Relaxed structures from a DFT study of the etch step *OH + *OH → *O + H2O(g) (H2O forming from OH and a neighbouring OH; once the site has reacted with 2 HCl) on bare NiO(100)

They can include metastable forms and reference structures, such as a clean host or a free molecule. Learned potentials proposed many of the starting structures, and made any amorphous part.

A slab (Cl2Ni48O47), relaxed in r2SCAN+rVV10 with the first 32 atoms held:
97
Lattice="11.7369 0 0 0 11.7369 0 0 0 20" pbc="T T F"
O 1.48 1.46 6
O 4.41 1.46 6
O 7.35 1.46 6
O 10.28 1.46 6
Ni 0.02 2.93 6.02
Ni 2.95 2.93 6.02
Ni 5.88 2.93 6.02
Ni 8.82 2.93 6.02
O 1.48 4.4 6
O 4.41 4.4 6
O 7.35 4.4 6
O 10.28 4.4 6
Ni 0.02 5.86 6.02
Ni 2.95 5.86 6.02
Ni 5.88 5.86 6.02
Ni 8.82 5.86 6.02
O 1.48 7.33 6
O 4.41 7.33 6
O 7.35 7.33 6
O 10.28 7.33 6
Ni 0.02 8.8 6.02
Ni 2.95 8.8 6.02
Ni 5.88 8.8 6.02
Ni 8.82 8.8 6.02
O 1.48 10.27 6
O 4.41 10.27 6
O 7.35 10.27 6
O 10.28 10.27 6
Ni 0.02 11.73 6.02
Ni 2.95 11.73 6.02
Ni 5.88 11.73 6.02
Ni 8.82 11.73 6.02
Ni 1.439 1.475 8.019
Ni 10.261 1.478 8.049
Ni 10.266 4.39 8.025
O 0.01 5.878 8.049
O 8.788 5.881 8.047
Ni 10.259 10.262 8.048
O 0.033 0.008 8.083
O 2.9 0.029 8.103
Ni 4.4 1.467 8.072
Ni 7.343 1.471 8.065
O 0.028 2.901 8.085
O 2.9 2.903 8.106
O 5.855 2.931 8.06
O 8.78 2.93 8.072
Ni 1.441 4.385 8.099
Ni 4.401 4.401 8.054
Ni 7.344 4.393 8.067
O 2.931 5.858 8.064
O 5.861 5.864 8.057
Ni 1.468 7.33 8.055
Ni 4.399 7.327 8.059
Ni 7.33 7.331 8.052
Ni 10.266 7.33 8.055
O -0.001 8.805 8.056
O 2.937 8.803 8.059
O 5.86 8.8 8.056
O 8.797 8.8 8.054
Ni 1.468 10.262 8.067
Ni 4.403 10.264 8.052
Ni 7.33 10.265 8.057
O 5.857 11.732 8.062
O 8.793 11.718 8.054
O 10.248 1.385 10.022
O 10.237 4.505 9.974
Ni 5.876 0.003 10.106
Ni 8.762 0 10.099
O 4.389 1.465 10.123
O 7.312 1.458 10.12
Ni 5.888 2.933 10.107
Ni 2.989 3.027 10.148
O 4.408 4.414 10.103
O 7.31 4.411 10.117
Ni 2.908 5.881 10.11
Ni 5.863 5.868 10.105
Ni 8.772 5.875 10.096
Ni 11.717 5.882 10.091
O 1.452 7.342 10.116
O 4.39 7.331 10.118
O 7.314 7.337 10.113
O 10.248 7.348 10.107
Ni 2.917 8.778 10.101
Ni 5.859 8.788 10.102
Ni 8.772 8.789 10.099
Ni 11.715 8.778 10.099
O 4.406 10.245 10.104
O 10.235 10.231 10.096
O 1.46 10.26 10.117
O 7.316 10.258 10.117
Ni 11.626 11.644 10.116
Ni 3.008 11.652 10.14
O 1.465 4.421 10.155
Ni 8.819 2.942 10.261
Ni 11.437 3.025 10.457
Cl 1.438 1.465 11.146
Cl 10.002 3.028 12.396

A slab (Cl2Ni48O47), relaxed in r2SCAN+rVV10 with the first 32 atoms held:
97
Lattice="11.7369 0 0 0 11.7369 0 0 0 20" pbc="T T F"
O 1.48 1.46 6
O 4.41 1.46 6
O 7.35 1.46 6
O 10.28 1.46 6
Ni 0.02 2.93 6.02
Ni 2.95 2.93 6.02
Ni 5.88 2.93 6.02
Ni 8.82 2.93 6.02
O 1.48 4.4 6
O 4.41 4.4 6
O 7.35 4.4 6
O 10.28 4.4 6
Ni 0.02 5.86 6.02
Ni 2.95 5.86 6.02
Ni 5.88 5.86 6.02
Ni 8.82 5.86 6.02
O 1.48 7.33 6
O 4.41 7.33 6
O 7.35 7.33 6
O 10.28 7.33 6
Ni 0.02 8.8 6.02
Ni 2.95 8.8 6.02
Ni 5.88 8.8 6.02
Ni 8.82 8.8 6.02
O 1.48 10.27 6
O 4.41 10.27 6
O 7.35 10.27 6
O 10.28 10.27 6
Ni 0.02 11.73 6.02
Ni 2.95 11.73 6.02
Ni 5.88 11.73 6.02
Ni 8.82 11.73 6.02
Ni 4.404 1.467 8.047
O 2.917 5.847 8.047
O 5.875 5.849 8.047
Ni 4.393 7.339 8.026
Ni 1.471 10.253 8.025
O 5.87 0.009 8.053
Ni 1.46 1.466 8.065
Ni 7.334 1.464 8.056
Ni 10.26 1.464 8.051
O 2.929 2.925 8.056
O 5.868 2.929 8.053
O 8.804 2.929 8.057
O 11.727 2.925 8.059
Ni 1.46 4.397 8.056
Ni 4.4 4.399 8.057
Ni 7.336 4.398 8.053
Ni 10.266 4.401 8.06
O 8.802 5.864 8.059
O 11.732 5.869 8.063
Ni 1.486 7.34 8.093
Ni 7.319 7.336 8.068
Ni 10.262 7.327 8.053
O 0.022 8.826 8.1
O 2.888 8.828 8.089
O 5.873 8.799 8.072
O 8.805 8.797 8.062
Ni 4.396 10.251 8.053
Ni 7.319 10.256 8.068
Ni 10.258 10.262 8.067
O 0.023 11.7 8.098
O 2.891 11.72 8.086
O 8.804 11.733 8.063
O 4.403 7.22 9.972
O 4.393 10.349 10.025
Ni 3.008 0.086 10.123
Ni 11.625 0.076 10.131
O 1.442 1.468 10.116
O 4.403 1.498 10.093
O 7.321 1.471 10.117
O 10.232 1.484 10.105
Ni 5.858 2.94 10.099
Ni 8.772 2.939 10.102
Ni 2.915 2.951 10.099
Ni 11.713 2.95 10.103
O 1.448 4.386 10.116
O 4.389 4.381 10.108
O 7.323 4.391 10.114
O 10.248 4.398 10.119
Ni 11.723 5.848 10.111
Ni 2.914 5.85 10.09
Ni 5.861 5.85 10.098
Ni 8.77 5.86 10.105
O 1.437 7.307 10.143
O 7.328 7.317 10.12
O 10.23 7.314 10.103
Ni 11.645 8.701 10.139
Ni 8.747 8.795 10.105
O 7.325 10.271 10.123
O 10.248 10.264 10.116
Ni 5.871 11.732 10.1
Ni 8.756 11.727 10.105
Ni 5.829 8.786 10.266
Ni 3.21 8.706 10.441
Cl 1.458 10.258 11.134
Cl 4.647 8.702 12.393

A slab (Cl2Ni48O47), relaxed in r2SCAN+rVV10 with the first 32 atoms held:
97
Lattice="11.7369 0 0 0 11.7369 0 0 0 20" pbc="T T F"
O 1.479 1.464 6
O 4.413 1.464 6
O 7.348 1.464 6
O 10.282 1.464 6
Ni 0.016 2.931 6.016
Ni 2.951 2.931 6.016
Ni 5.885 2.931 6.016
Ni 8.819 2.931 6.016
O 1.479 4.398 6
O 4.413 4.398 6
O 7.348 4.398 6
O 10.282 4.398 6
Ni 0.016 5.865 6.016
Ni 2.951 5.865 6.016
Ni 5.885 5.865 6.016
Ni 8.819 5.865 6.016
O 1.479 7.332 6
O 4.413 7.332 6
O 7.348 7.332 6
O 10.282 7.332 6
Ni 0.016 8.799 6.016
Ni 2.951 8.799 6.016
Ni 5.885 8.799 6.016
Ni 8.819 8.799 6.016
O 1.479 10.266 6
O 4.413 10.266 6
O 7.348 10.266 6
O 10.282 10.266 6
Ni 0.016 11.733 6.016
Ni 2.951 11.733 6.016
Ni 5.885 11.733 6.016
Ni 8.819 11.733 6.016
Ni 1.443 1.475 8.023
Ni 4.401 4.403 8.048
Ni 10.268 4.396 8.026
O 8.784 5.881 8.041
Ni 4.404 10.26 8.046
Ni 10.26 10.263 8.049
O 0.024 0.016 8.091
O 2.903 0.024 8.096
Ni 4.402 1.465 8.067
Ni 7.337 1.466 8.057
Ni 10.268 1.479 8.071
O 0.022 2.9 8.092
O 2.907 2.902 8.097
O 5.859 2.932 8.054
O 8.785 2.927 8.058
Ni 1.445 4.389 8.083
Ni 7.337 4.399 8.057
O 0.001 5.876 8.056
O 2.934 5.862 8.055
O 5.863 5.867 8.054
Ni 1.462 7.327 8.056
Ni 4.399 7.33 8.056
Ni 7.331 7.334 8.052
Ni 10.265 7.33 8.056
O 2.934 8.801 8.056
O 5.864 8.8 8.054
O 8.797 8.801 8.053
O 11.732 8.804 8.054
Ni 1.464 10.262 8.066
Ni 7.333 10.265 8.056
O 5.861 11.73 8.057
O 8.798 11.726 8.053
O 10.189 4.474 9.982
Ni 5.878 0 10.101
Ni 8.763 0.003 10.102
O 10.219 1.429 10.087
O 4.412 1.465 10.114
O 7.318 1.468 10.112
Ni 5.879 2.934 10.1
Ni 8.795 2.947 10.131
Ni 3 3.029 10.138
O 1.479 4.426 10.113
O 4.411 4.419 10.095
O 7.31 4.404 10.109
Ni 2.907 5.883 10.103
Ni 5.859 5.873 10.101
Ni 8.768 5.879 10.094
Ni 11.702 5.865 10.118
O 1.445 7.332 10.112
O 4.389 7.331 10.114
O 7.312 7.338 10.112
O 10.245 7.343 10.108
Ni 2.911 8.771 10.099
Ni 5.859 8.788 10.101
Ni 8.772 8.79 10.1
Ni 11.713 8.773 10.099
O 1.45 10.242 10.109
O 4.413 10.235 10.096
O 10.232 10.237 10.096
O 7.318 10.261 10.114
Ni 3.02 11.634 10.136
Ni 11.614 11.652 10.129
Ni 11.543 3.078 10.42
Cl 1.498 1.41 11.055
Cl 11.049 3.39 12.595
